Relaxed structures from a DFT study of an adlayer of ScCp on Sc/Si-terminated ScSi(010) (axes c < a < b)

They can include metastable forms and reference structures, such as a clean host or a free molecule. Learned potentials proposed many of the starting structures, and made any amorphous part.

A slab (C5H5Sc45Si44), relaxed in rev-vdW-DF2 with the first 44 atoms held:
99
Lattice="13.552 0 0 -4.034 11.804 0 0 0 27.5" pbc="T T F"
Sc 0.741 0.536 6
Sc 8.998 1.61 6
Sc 3.703 2.683 6
Sc 11.96 3.756 6
Sc 6.666 4.829 6
Sc 1.371 5.902 6
Sc 9.628 6.975 6
Sc 4.334 8.048 6
Sc -0.961 9.121 6
Sc 7.296 10.194 6
Sc 2.001 11.267 6
Si 3.388 0 6.562
Si 11.645 1.073 6.562
Si 6.35 2.146 6.562
Si 1.056 3.219 6.562
Si 9.313 4.292 6.562
Si 4.018 5.365 6.562
Si -1.276 6.439 6.562
Si 6.981 7.512 6.562
Si 1.686 8.585 6.562
Si 9.943 9.658 6.562
Si 4.649 10.731 6.562
Si 10.164 0 8.182
Si 4.869 1.073 8.182
Si -0.425 2.146 8.182
Si 7.832 3.219 8.182
Si 2.537 4.292 8.182
Si 10.794 5.365 8.182
Si 5.5 6.439 8.182
Si 0.205 7.512 8.182
Si 8.462 8.585 8.182
Si 3.167 9.658 8.182
Si -2.127 10.731 8.182
Sc 7.517 0.536 8.744
Sc 2.222 1.61 8.744
Sc 10.479 2.683 8.744
Sc 5.184 3.756 8.744
Sc -0.11 4.829 8.744
Sc 8.147 5.902 8.744
Sc 2.852 6.975 8.744
Sc -2.442 8.048 8.744
Sc 5.815 9.121 8.744
Sc 0.52 10.194 8.744
Sc 8.777 11.267 8.744
Sc 10.176 0.006 10.939
Sc 4.872 1.07 10.943
Sc -0.424 2.148 10.941
Sc 7.831 3.222 10.943
Sc 2.529 4.298 10.935
Sc 10.792 5.364 10.941
Sc 5.498 6.441 10.934
Sc 0.198 7.503 10.938
Sc 8.464 8.589 10.944
Sc 3.173 9.653 10.933
Sc -2.13 10.731 10.945
Si 7.531 0.535 11.488
Si 2.223 1.613 11.5
Si 10.476 2.68 11.496
Si 5.179 3.757 11.499
Si -0.112 4.832 11.498
Si 8.145 5.905 11.496
Si 2.846 6.977 11.499
Si -2.438 8.051 11.497
Si 5.818 9.128 11.5
Si 0.518 10.181 11.489
Si 8.776 11.268 11.502
Si 4.345 8.034 13.123
Si 2.012 11.254 13.081
Si 0.741 0.541 13.163
Si 9.003 1.608 13.171
Si 3.699 2.689 13.152
Si 11.96 3.758 13.167
Si 6.663 4.828 13.156
Si 1.371 5.911 13.171
Si 9.627 6.974 13.167
Si -0.962 9.117 13.171
Si 7.291 10.196 13.178
Sc 3.414 0.008 13.621
Sc 11.644 1.077 13.574
Sc 6.335 2.124 13.622
Sc 1.058 3.224 13.572
Sc 9.31 4.288 13.575
Sc 4.017 5.366 13.569
Sc -1.278 6.44 13.572
Sc 6.978 7.51 13.568
Sc 1.702 8.615 13.64
Sc 9.948 9.659 13.578
Sc 4.617 10.728 13.64
H 2.673 8.102 15.649
H 4.814 9.673 15.66
Sc 1.935 11.358 15.67
C 2.69 9.094 16.14
C 3.86 9.95 16.147
C 1.878 9.474 17.253
C 3.735 10.832 17.264
H 0.924 9.024 17.521
H 4.449 11.605 17.542
C 2.521 10.538 17.932
H 2.127 11.069 18.797

A slab (C5H5Sc45Si44, net moment 1 μB), relaxed in rev-vdW-DF2 with the first 44 atoms held:
99
Lattice="13.552 0 0 -4.034 11.804 0 0 0 27.5" pbc="T T F"
Sc 0.741 0.536 6
Sc 8.998 1.61 6
Sc 3.703 2.683 6
Sc 11.96 3.756 6
Sc 6.666 4.829 6
Sc 1.371 5.902 6
Sc 9.628 6.975 6
Sc 4.334 8.048 6
Sc -0.961 9.121 6
Sc 7.296 10.194 6
Sc 2.001 11.267 6
Si 3.388 0 6.562
Si 11.645 1.073 6.562
Si 6.35 2.146 6.562
Si 1.056 3.219 6.562
Si 9.313 4.292 6.562
Si 4.018 5.365 6.562
Si -1.276 6.439 6.562
Si 6.981 7.512 6.562
Si 1.686 8.585 6.562
Si 9.943 9.658 6.562
Si 4.649 10.731 6.562
Si 10.164 0 8.182
Si 4.869 1.073 8.182
Si -0.425 2.146 8.182
Si 7.832 3.219 8.182
Si 2.537 4.292 8.182
Si 10.794 5.365 8.182
Si 5.5 6.439 8.182
Si 0.205 7.512 8.182
Si 8.462 8.585 8.182
Si 3.167 9.658 8.182
Si -2.127 10.731 8.182
Sc 7.517 0.536 8.744
Sc 2.222 1.61 8.744
Sc 10.479 2.683 8.744
Sc 5.184 3.756 8.744
Sc -0.11 4.829 8.744
Sc 8.147 5.902 8.744
Sc 2.852 6.975 8.744
Sc -2.442 8.048 8.744
Sc 5.815 9.121 8.744
Sc 0.52 10.194 8.744
Sc 8.777 11.267 8.744
Sc 10.163 0 10.944
Sc 4.874 1.075 10.943
Sc -0.428 2.146 10.94
Sc 7.832 3.219 10.943
Sc 2.534 4.292 10.943
Sc 10.789 5.369 10.937
Sc 5.499 6.435 10.94
Sc 0.205 7.509 10.938
Sc 8.458 8.579 10.94
Sc 3.165 9.659 10.941
Sc -2.125 10.727 10.933
Si 7.517 0.536 11.502
Si 2.229 1.612 11.481
Si 10.478 2.681 11.505
Si 5.181 3.753 11.496
Si -0.114 4.828 11.499
Si 8.147 5.903 11.499
Si 2.851 6.974 11.497
Si -2.446 8.047 11.506
Si 5.817 9.124 11.497
Si 0.519 10.193 11.503
Si 8.774 11.26 11.482
Si 0.741 0.53 13.091
Si 9.001 1.609 13.172
Si 3.703 2.686 13.166
Si 11.956 3.76 13.154
Si 6.665 4.829 13.165
Si 1.368 5.896 13.161
Si 9.628 6.98 13.168
Si 4.332 8.046 13.165
Si -0.959 9.118 13.157
Si 7.289 10.194 13.156
Si 1.999 11.266 13.165
Sc 3.358 0.005 13.62
Sc 11.686 1.082 13.626
Sc 6.346 2.147 13.579
Sc 1.035 3.187 13.619
Sc 9.312 4.296 13.575
Sc 4.016 5.362 13.575
Sc -1.276 6.434 13.572
Sc 6.978 7.513 13.57
Sc 1.686 8.579 13.57
Sc 9.956 9.693 13.623
Sc 4.648 10.729 13.573
Sc 0.833 0.432 15.702
H 9.699 8.944 15.778
C 9.82 9.891 16.335
H 7.708 10.625 16.492
C 8.741 10.691 16.825
H -1.574 9.805 16.938
C -2.556 10.253 17.064
C 9.257 11.556 17.816
C -2.904 11.283 17.966
H 12.722 0.5 18.365
H -2.223 11.789 18.648

A slab (C5H5Sc45Si44), relaxed in rev-vdW-DF2 with the first 44 atoms held:
99
Lattice="13.552 0 0 -4.034 11.804 0 0 0 27.5" pbc="T T F"
Sc 0.741 0.536 6
Sc 8.998 1.61 6
Sc 3.703 2.683 6
Sc 11.96 3.756 6
Sc 6.666 4.829 6
Sc 1.371 5.902 6
Sc 9.628 6.975 6
Sc 4.334 8.048 6
Sc -0.961 9.121 6
Sc 7.296 10.194 6
Sc 2.001 11.267 6
Si 3.388 0 6.562
Si 11.645 1.073 6.562
Si 6.35 2.146 6.562
Si 1.056 3.219 6.562
Si 9.313 4.292 6.562
Si 4.018 5.365 6.562
Si -1.276 6.439 6.562
Si 6.981 7.512 6.562
Si 1.686 8.585 6.562
Si 9.943 9.658 6.562
Si 4.649 10.731 6.562
Si 10.164 0 8.182
Si 4.869 1.073 8.182
Si -0.425 2.146 8.182
Si 7.832 3.219 8.182
Si 2.537 4.292 8.182
Si 10.794 5.365 8.182
Si 5.5 6.439 8.182
Si 0.205 7.512 8.182
Si 8.462 8.585 8.182
Si 3.167 9.658 8.182
Si -2.127 10.731 8.182
Sc 7.517 0.536 8.744
Sc 2.222 1.61 8.744
Sc 10.479 2.683 8.744
Sc 5.184 3.756 8.744
Sc -0.11 4.829 8.744
Sc 8.147 5.902 8.744
Sc 2.852 6.975 8.744
Sc -2.442 8.048 8.744
Sc 5.815 9.121 8.744
Sc 0.52 10.194 8.744
Sc 8.777 11.267 8.744
Sc 10.176 0.006 10.938
Sc 4.872 1.07 10.943
Sc -0.423 2.148 10.941
Sc 7.832 3.222 10.943
Sc 2.53 4.298 10.935
Sc 10.792 5.364 10.941
Sc 5.499 6.441 10.933
Sc 0.198 7.503 10.938
Sc 8.464 8.589 10.944
Sc 3.173 9.653 10.932
Sc -2.129 10.731 10.945
Si 7.532 0.535 11.488
Si 2.224 1.613 11.501
Si 10.476 2.68 11.496
Si 5.179 3.757 11.499
Si -0.111 4.832 11.498
Si 8.146 5.905 11.496
Si 2.846 6.977 11.5
Si -2.438 8.051 11.497
Si 5.818 9.128 11.5
Si 0.519 10.181 11.489
Si 8.777 11.268 11.502
Si 4.345 8.034 13.122
Si 2.013 11.255 13.081
Si 0.742 0.541 13.164
Si 9.004 1.608 13.17
Si 3.699 2.689 13.153
Si 11.96 3.758 13.167
Si 6.664 4.828 13.156
Si 1.371 5.912 13.171
Si 9.628 6.973 13.167
Si -0.961 9.117 13.171
Si 7.292 10.196 13.177
Sc 3.416 0.008 13.622
Sc 11.645 1.077 13.574
Sc 6.336 2.125 13.622
Sc 1.058 3.224 13.572
Sc 9.31 4.288 13.575
Sc 4.018 5.366 13.57
Sc -1.278 6.441 13.572
Sc 6.979 7.51 13.568
Sc 1.702 8.616 13.641
Sc 9.949 9.659 13.579
Sc 4.618 10.728 13.637
H 4.816 9.655 15.639
H 2.66 8.107 15.664
Sc 1.945 11.363 15.671
C 2.694 9.101 16.149
C 3.87 9.949 16.133
C 3.768 10.841 17.244
C 1.902 9.495 17.271
H 4.492 11.61 17.505
H 0.95 9.054 17.557
C 2.562 10.56 17.932
H 2.185 11.101 18.799

A slab (C5H5Sc45Si44, net moment 1.1 μB), relaxed in rev-vdW-DF2 with the first 44 atoms held:
99
Lattice="13.552 0 0 -4.034 11.804 0 0 0 27.5" pbc="T T F"
Sc 0.741 0.536 6
Sc 8.998 1.61 6
Sc 3.703 2.683 6
Sc 11.96 3.756 6
Sc 6.666 4.829 6
Sc 1.371 5.902 6
Sc 9.628 6.975 6
Sc 4.334 8.048 6
Sc -0.961 9.121 6
Sc 7.296 10.194 6
Sc 2.001 11.267 6
Si 3.388 0 6.562
Si 11.645 1.073 6.562
Si 6.35 2.146 6.562
Si 1.056 3.219 6.562
Si 9.313 4.292 6.562
Si 4.018 5.365 6.562
Si -1.276 6.439 6.562
Si 6.981 7.512 6.562
Si 1.686 8.585 6.562
Si 9.943 9.658 6.562
Si 4.649 10.731 6.562
Si 10.164 0 8.182
Si 4.869 1.073 8.182
Si -0.425 2.146 8.182
Si 7.832 3.219 8.182
Si 2.537 4.292 8.182
Si 10.794 5.365 8.182
Si 5.5 6.439 8.182
Si 0.205 7.512 8.182
Si 8.462 8.585 8.182
Si 3.167 9.658 8.182
Si -2.127 10.731 8.182
Sc 7.517 0.536 8.744
Sc 2.222 1.61 8.744
Sc 10.479 2.683 8.744
Sc 5.184 3.756 8.744
Sc -0.11 4.829 8.744
Sc 8.147 5.902 8.744
Sc 2.852 6.975 8.744
Sc -2.442 8.048 8.744
Sc 5.815 9.121 8.744
Sc 0.52 10.194 8.744
Sc 8.777 11.267 8.744
Sc 10.169 0.002 10.943
Sc 4.866 1.073 10.94
Sc -0.425 2.146 10.943
Sc 7.829 3.22 10.943
Sc 2.532 4.296 10.937
Sc 10.794 5.362 10.94
Sc 5.5 6.437 10.938
Sc 0.201 7.506 10.94
Sc 8.46 8.586 10.942
Sc 3.17 9.654 10.933
Sc -2.129 10.731 10.944
Si 7.524 0.539 11.482
Si 2.221 1.609 11.505
Si 10.476 2.681 11.495
Si 5.181 3.755 11.499
Si -0.11 4.83 11.499
Si 8.146 5.901 11.497
Si 2.849 6.975 11.505
Si -2.439 8.051 11.497
Si 5.814 9.121 11.504
Si 0.517 10.187 11.481
Si 8.777 11.267 11.502
Si 2.001 11.26 13.092
Si 0.743 0.537 13.171
Si 8.998 1.613 13.165
Si 3.699 2.688 13.154
Si 11.959 3.756 13.165
Si 6.663 4.822 13.161
Si 1.371 5.907 13.168
Si 9.627 6.973 13.165
Si 4.337 8.046 13.157
Si -0.968 9.121 13.156
Si 7.293 10.193 13.166
Sc 3.428 0.009 13.626
Sc 11.64 1.074 13.579
Sc 6.33 2.114 13.619
Sc 1.055 3.223 13.575
Sc 9.311 4.289 13.574
Sc 4.019 5.362 13.572
Sc -1.279 6.44 13.569
Sc 6.981 7.505 13.57
Sc 1.699 8.619 13.623
Sc 9.943 9.656 13.573
Sc 4.617 10.736 13.619
Sc 2.073 11.161 15.703
H 1.59 7.837 15.778
C 1.652 8.79 16.334
H -0.496 9.416 16.474
C 0.53 9.533 16.815
H 3.808 8.817 16.952
C 2.803 9.215 17.069
C 0.993 10.427 17.807
C 2.395 10.226 17.969
H 0.382 11.145 18.35
H 3.043 10.766 18.656

A slab (C10H10Sc46Si44), relaxed in rev-vdW-DF2 with the first 44 atoms held:
110
Lattice="13.552 0 0 -4.034 11.804 0 0 0 27.5" pbc="T T F"
Sc 0.741 0.536 6
Sc 8.998 1.61 6
Sc 3.703 2.683 6
Sc 11.96 3.756 6
Sc 6.666 4.829 6
Sc 1.371 5.902 6
Sc 9.628 6.975 6
Sc 4.334 8.048 6
Sc -0.961 9.121 6
Sc 7.296 10.194 6
Sc 2.001 11.267 6
Si 3.388 0 6.562
Si 11.645 1.073 6.562
Si 6.35 2.146 6.562
Si 1.056 3.219 6.562
Si 9.313 4.292 6.562
Si 4.018 5.365 6.562
Si -1.276 6.439 6.562
Si 6.981 7.512 6.562
Si 1.686 8.585 6.562
Si 9.943 9.658 6.562
Si 4.649 10.731 6.562
Si 10.164 0 8.182
Si 4.869 1.073 8.182
Si -0.425 2.146 8.182
Si 7.832 3.219 8.182
Si 2.537 4.292 8.182
Si 10.794 5.365 8.182
Si 5.5 6.439 8.182
Si 0.205 7.512 8.182
Si 8.462 8.585 8.182
Si 3.167 9.658 8.182
Si -2.127 10.731 8.182
Sc 7.517 0.536 8.744
Sc 2.222 1.61 8.744
Sc 10.479 2.683 8.744
Sc 5.184 3.756 8.744
Sc -0.11 4.829 8.744
Sc 8.147 5.902 8.744
Sc 2.852 6.975 8.744
Sc -2.442 8.048 8.744
Sc 5.815 9.121 8.744
Sc 0.52 10.194 8.744
Sc 8.777 11.267 8.744
Sc 4.881 1.08 10.94
Sc -0.423 2.147 10.932
Sc 7.826 3.215 10.941
Sc 2.553 4.303 10.941
Sc 10.792 5.371 10.94
Sc 5.503 6.434 10.947
Sc 0.213 7.525 10.935
Sc 8.458 8.574 10.936
Sc 3.17 9.665 10.947
Sc -2.121 10.727 10.939
Sc 6.12 11.797 10.943
Si 7.518 0.54 11.504
Si 2.239 1.615 11.48
Si 10.467 2.68 11.483
Si 5.189 3.755 11.504
Si -0.099 4.844 11.479
Si 8.152 5.897 11.509
Si 2.853 6.979 11.498
Si -2.441 8.05 11.508
Si 5.82 9.121 11.499
Si 0.52 10.202 11.507
Si 8.772 11.255 11.481
Si 0.751 0.525 13.066
Si 11.957 3.771 13.067
Si 9.623 6.998 13.147
Si -0.95 9.101 13.144
Si 8.997 1.615 13.174
Si 3.711 2.68 13.171
Si 6.678 4.83 13.184
Si 1.376 5.903 13.165
Si 4.336 8.049 13.172
Si 7.297 10.196 13.167
Si 1.996 11.269 13.182
Sc 3.356 -0.001 13.639
Sc 11.681 1.1 13.623
Sc 6.354 2.147 13.582
Sc 1.029 3.196 13.615
Sc 9.353 4.298 13.645
Sc 4.017 5.362 13.586
Sc -1.28 6.41 13.634
Sc 6.986 7.518 13.576
Sc 1.687 8.582 13.575
Sc 9.956 9.691 13.64
Sc 4.656 10.737 13.586
Sc 0.634 0.704 15.664
Sc 12.108 3.61 15.664
H -2.188 6.888 15.662
H -2.662 9.239 15.689
H -0.512 10.806 15.708
H 9.232 5.299 15.758
C 10.198 5.05 16.228
C 11.365 5.901 16.162
C -2.638 10.23 16.178
C -1.469 11.082 16.188
C -1.325 5.527 17.235
C 2.43 0.175 17.289
C 10.373 4.172 17.338
C -3.462 10.625 17.274
H -0.358 5.977 17.454
H 9.131 10.181 17.535
H 3.142 0.95 17.564
H 9.673 3.401 17.654
C 11.619 4.465 17.945
C -2.828 11.699 17.944
H 0.803 0.438 18.797
H 12.054 3.938 18.793

A slab (C10H10Sc46Si44), relaxed in rev-vdW-DF2 with the first 44 atoms held:
110
Lattice="13.552 0 0 -4.034 11.804 0 0 0 27.5" pbc="T T F"
Sc 0.741 0.536 6
Sc 8.998 1.61 6
Sc 3.703 2.683 6
Sc 11.96 3.756 6
Sc 6.666 4.829 6
Sc 1.371 5.902 6
Sc 9.628 6.975 6
Sc 4.334 8.048 6
Sc -0.961 9.121 6
Sc 7.296 10.194 6
Sc 2.001 11.267 6
Si 3.388 0 6.562
Si 11.645 1.073 6.562
Si 6.35 2.146 6.562
Si 1.056 3.219 6.562
Si 9.313 4.292 6.562
Si 4.018 5.365 6.562
Si -1.276 6.439 6.562
Si 6.981 7.512 6.562
Si 1.686 8.585 6.562
Si 9.943 9.658 6.562
Si 4.649 10.731 6.562
Si 10.164 0 8.182
Si 4.869 1.073 8.182
Si -0.425 2.146 8.182
Si 7.832 3.219 8.182
Si 2.537 4.292 8.182
Si 10.794 5.365 8.182
Si 5.5 6.439 8.182
Si 0.205 7.512 8.182
Si 8.462 8.585 8.182
Si 3.167 9.658 8.182
Si -2.127 10.731 8.182
Sc 7.517 0.536 8.744
Sc 2.222 1.61 8.744
Sc 10.479 2.683 8.744
Sc 5.184 3.756 8.744
Sc -0.11 4.829 8.744
Sc 8.147 5.902 8.744
Sc 2.852 6.975 8.744
Sc -2.442 8.048 8.744
Sc 5.815 9.121 8.744
Sc 0.52 10.194 8.744
Sc 8.777 11.267 8.744
Sc 4.878 1.078 10.941
Sc -0.426 2.146 10.932
Sc 7.822 3.214 10.94
Sc 2.55 4.301 10.942
Sc 10.789 5.37 10.939
Sc 5.499 6.433 10.947
Sc 0.211 7.524 10.935
Sc 8.456 8.573 10.935
Sc 3.167 9.664 10.947
Sc -2.122 10.726 10.939
Sc 6.117 11.795 10.942
Si 7.515 0.539 11.504
Si 2.236 1.615 11.482
Si 10.464 2.678 11.481
Si 5.186 3.754 11.504
Si -0.103 4.843 11.48
Si 8.148 5.896 11.507
Si 2.849 6.977 11.499
Si -2.443 8.049 11.507
Si 5.817 9.119 11.498
Si 0.518 10.2 11.507
Si 8.769 11.254 11.48
Si 0.748 0.524 13.066
Si 11.952 3.769 13.065
Si 9.619 6.998 13.142
Si -0.953 9.099 13.143
Si 8.994 1.613 13.173
Si 3.706 2.679 13.173
Si 6.673 4.829 13.182
Si 1.372 5.903 13.166
Si 4.333 8.048 13.172
Si 7.294 10.194 13.165
Si 1.993 11.267 13.183
Sc 11.678 1.097 13.619
Sc 6.35 2.146 13.581
Sc 1.022 3.196 13.62
Sc 9.348 4.296 13.639
Sc 4.013 5.361 13.586
Sc -1.286 6.408 13.637
Sc 6.983 7.516 13.575
Sc 1.683 8.581 13.575
Sc 9.952 9.688 13.637
Sc 4.653 10.736 13.586
Sc -0.682 11.801 13.64
Sc 0.623 0.693 15.664
Sc 12.073 3.6 15.663
H 9.192 5.32 15.688
H -2.203 6.875 15.678
H -2.689 9.221 15.681
H -0.532 10.778 15.698
C 10.145 5.036 16.171
C 11.32 5.882 16.165
C -2.66 10.214 16.169
C -1.486 11.058 16.181
C 2.419 0.148 17.284
C 10.269 4.142 17.276
C -1.418 5.486 17.268
C -3.481 10.61 17.267
H -0.458 5.926 17.534
H 9.11 10.171 17.528
H 3.136 0.919 17.561
H 9.551 3.372 17.55
C 11.49 4.418 17.938
C -2.84 11.678 17.94
H 0.795 0.419 18.793
H 11.885 3.875 18.794

A slab (C10H10Sc46Si44), relaxed in rev-vdW-DF2 with the first 44 atoms held:
110
Lattice="13.552 0 0 -4.034 11.804 0 0 0 27.5" pbc="T T F"
Sc 0.741 0.536 6
Sc 8.998 1.61 6
Sc 3.703 2.683 6
Sc 11.96 3.756 6
Sc 6.666 4.829 6
Sc 1.371 5.902 6
Sc 9.628 6.975 6
Sc 4.334 8.048 6
Sc -0.961 9.121 6
Sc 7.296 10.194 6
Sc 2.001 11.267 6
Si 3.388 0 6.562
Si 11.645 1.073 6.562
Si 6.35 2.146 6.562
Si 1.056 3.219 6.562
Si 9.313 4.292 6.562
Si 4.018 5.365 6.562
Si -1.276 6.439 6.562
Si 6.981 7.512 6.562
Si 1.686 8.585 6.562
Si 9.943 9.658 6.562
Si 4.649 10.731 6.562
Si 10.164 0 8.182
Si 4.869 1.073 8.182
Si -0.425 2.146 8.182
Si 7.832 3.219 8.182
Si 2.537 4.292 8.182
Si 10.794 5.365 8.182
Si 5.5 6.439 8.182
Si 0.205 7.512 8.182
Si 8.462 8.585 8.182
Si 3.167 9.658 8.182
Si -2.127 10.731 8.182
Sc 7.517 0.536 8.744
Sc 2.222 1.61 8.744
Sc 10.479 2.683 8.744
Sc 5.184 3.756 8.744
Sc -0.11 4.829 8.744
Sc 8.147 5.902 8.744
Sc 2.852 6.975 8.744
Sc -2.442 8.048 8.744
Sc 5.815 9.121 8.744
Sc 0.52 10.194 8.744
Sc 8.777 11.267 8.744
Sc 10.178 0.01 10.942
Sc 4.865 1.078 10.94
Sc -0.425 2.141 10.947
Sc 7.838 3.232 10.935
Sc 2.532 4.281 10.935
Sc 10.795 5.372 10.947
Sc 5.505 6.434 10.939
Sc 0.193 7.503 10.942
Sc 8.472 8.59 10.941
Sc 3.168 9.658 10.932
Sc -2.135 10.726 10.941
Si 7.525 0.551 11.479
Si 2.225 1.604 11.508
Si 10.478 2.686 11.498
Si 5.185 3.756 11.508
Si -0.107 4.827 11.499
Si 8.146 5.908 11.507
Si 2.845 6.962 11.481
Si -2.443 8.051 11.504
Si 5.83 9.127 11.481
Si 0.507 10.19 11.482
Si 8.78 11.266 11.504
Si 3.696 2.706 13.145
Si 6.674 4.807 13.144
Si 4.343 8.036 13.066
Si 1.994 11.281 13.066
Si 0.749 0.537 13.183
Si 9.001 1.611 13.165
Si 11.961 3.756 13.172
Si 1.37 5.902 13.166
Si 9.622 6.975 13.182
Si -0.963 9.125 13.173
Si 7.301 10.191 13.173
Sc 3.425 0.004 13.641
Sc 11.641 1.069 13.586
Sc 6.343 2.116 13.637
Sc 1.059 3.224 13.575
Sc 9.312 4.289 13.575
Sc 4.028 5.398 13.64
Sc -1.271 6.443 13.586
Sc 6.947 7.509 13.638
Sc 1.721 8.609 13.621
Sc 9.944 9.658 13.581
Sc 4.617 10.709 13.617
H 3.28 1.021 15.709
H 5.433 2.583 15.682
H 4.928 4.942 15.708
H 7.1 6.477 15.682
Sc 4.228 8.215 15.664
Sc 2.126 11.112 15.664
C 4.236 0.744 16.189
C 5.409 1.591 16.171
C 4.974 5.937 16.188
C 6.154 6.774 16.173
C 6.236 1.197 17.266
C 4.172 6.352 17.292
C 6.047 7.682 17.267
C 0.338 11.655 17.293
H 7.197 1.638 17.522
H 6.773 8.451 17.523
H 3.212 5.924 17.573
H -0.376 10.884 17.575
C 5.599 0.129 17.943
C 4.83 7.424 17.943
H 4.448 7.981 18.797
H 1.969 11.392 18.797

A slab (C10H10Sc46Si44, net moment 2 μB), relaxed in rev-vdW-DF2 with the first 44 atoms held:
110
Lattice="13.552 0 0 -4.034 11.804 0 0 0 27.5" pbc="T T F"
Sc 0.741 0.536 6
Sc 8.998 1.61 6
Sc 3.703 2.683 6
Sc 11.96 3.756 6
Sc 6.666 4.829 6
Sc 1.371 5.902 6
Sc 9.628 6.975 6
Sc 4.334 8.048 6
Sc -0.961 9.121 6
Sc 7.296 10.194 6
Sc 2.001 11.267 6
Si 3.388 0 6.562
Si 11.645 1.073 6.562
Si 6.35 2.146 6.562
Si 1.056 3.219 6.562
Si 9.313 4.292 6.562
Si 4.018 5.365 6.562
Si -1.276 6.439 6.562
Si 6.981 7.512 6.562
Si 1.686 8.585 6.562
Si 9.943 9.658 6.562
Si 4.649 10.731 6.562
Si 10.164 0 8.182
Si 4.869 1.073 8.182
Si -0.425 2.146 8.182
Si 7.832 3.219 8.182
Si 2.537 4.292 8.182
Si 10.794 5.365 8.182
Si 5.5 6.439 8.182
Si 0.205 7.512 8.182
Si 8.462 8.585 8.182
Si 3.167 9.658 8.182
Si -2.127 10.731 8.182
Sc 7.517 0.536 8.744
Sc 2.222 1.61 8.744
Sc 10.479 2.683 8.744
Sc 5.184 3.756 8.744
Sc -0.11 4.829 8.744
Sc 8.147 5.902 8.744
Sc 2.852 6.975 8.744
Sc -2.442 8.048 8.744
Sc 5.815 9.121 8.744
Sc 0.52 10.194 8.744
Sc 8.777 11.267 8.744
Sc 10.165 -0.001 10.94
Sc 4.869 1.065 10.93
Sc -0.431 2.15 10.946
Sc 7.841 3.218 10.931
Sc 2.531 4.296 10.942
Sc 10.8 5.366 10.947
Sc 5.495 6.442 10.94
Sc 0.203 7.514 10.941
Sc 8.461 8.588 10.941
Sc 3.166 9.658 10.935
Sc -2.128 10.729 10.943
Si 7.519 0.534 11.502
Si 2.22 1.609 11.49
Si 10.48 2.687 11.514
Si 5.186 3.752 11.451
Si -0.114 4.828 11.511
Si 8.149 5.903 11.49
Si 2.85 6.974 11.508
Si -2.445 8.049 11.501
Si 5.814 9.12 11.502
Si 0.516 10.194 11.508
Si 8.781 11.272 11.498
Si 3.7 2.684 13.085
Si 6.665 4.83 13.085
Si 0.735 0.537 13.156
Si 8.997 1.606 13.16
Si 11.956 3.759 13.184
Si 1.371 5.906 13.162
Si 9.631 6.982 13.157
Si 4.329 8.046 13.158
Si -0.962 9.132 13.173
Si 7.295 10.189 13.168
Si 2.004 11.267 13.155
Sc 3.402 0.044 13.633
Sc 11.646 1.067 13.574
Sc 6.333 2.17 13.621
Sc 1.086 3.226 13.612
Sc 9.266 4.294 13.636
Sc -1.277 6.446 13.579
Sc 6.964 7.482 13.608
Sc 1.687 8.586 13.577
Sc 9.942 9.662 13.572
Sc 4.649 10.726 13.573
Sc 4.035 5.341 13.681
Sc 3.906 2.656 15.725
Sc 6.627 4.624 15.725
H 9.992 4.282 15.823
H -0.852 11.157 15.821
C 3.278 0.309 16.366
H 1.17 1.074 16.372
C 9.053 4.491 16.367
H 8.985 6.732 16.368
C 2.183 1.14 16.764
C 8.606 5.791 16.761
H 5.388 0.202 17.112
H 8.496 2.454 17.118
C 4.405 0.663 17.168
C 8.365 3.533 17.171
C 2.649 2.016 17.77
C 7.627 5.625 17.767
C 4.018 1.717 18.023
C 7.483 4.231 18.024
H 2.06 2.786 18.266
H 7.079 6.425 18.26
H 4.659 2.221 18.743
H 6.804 3.781 18.744
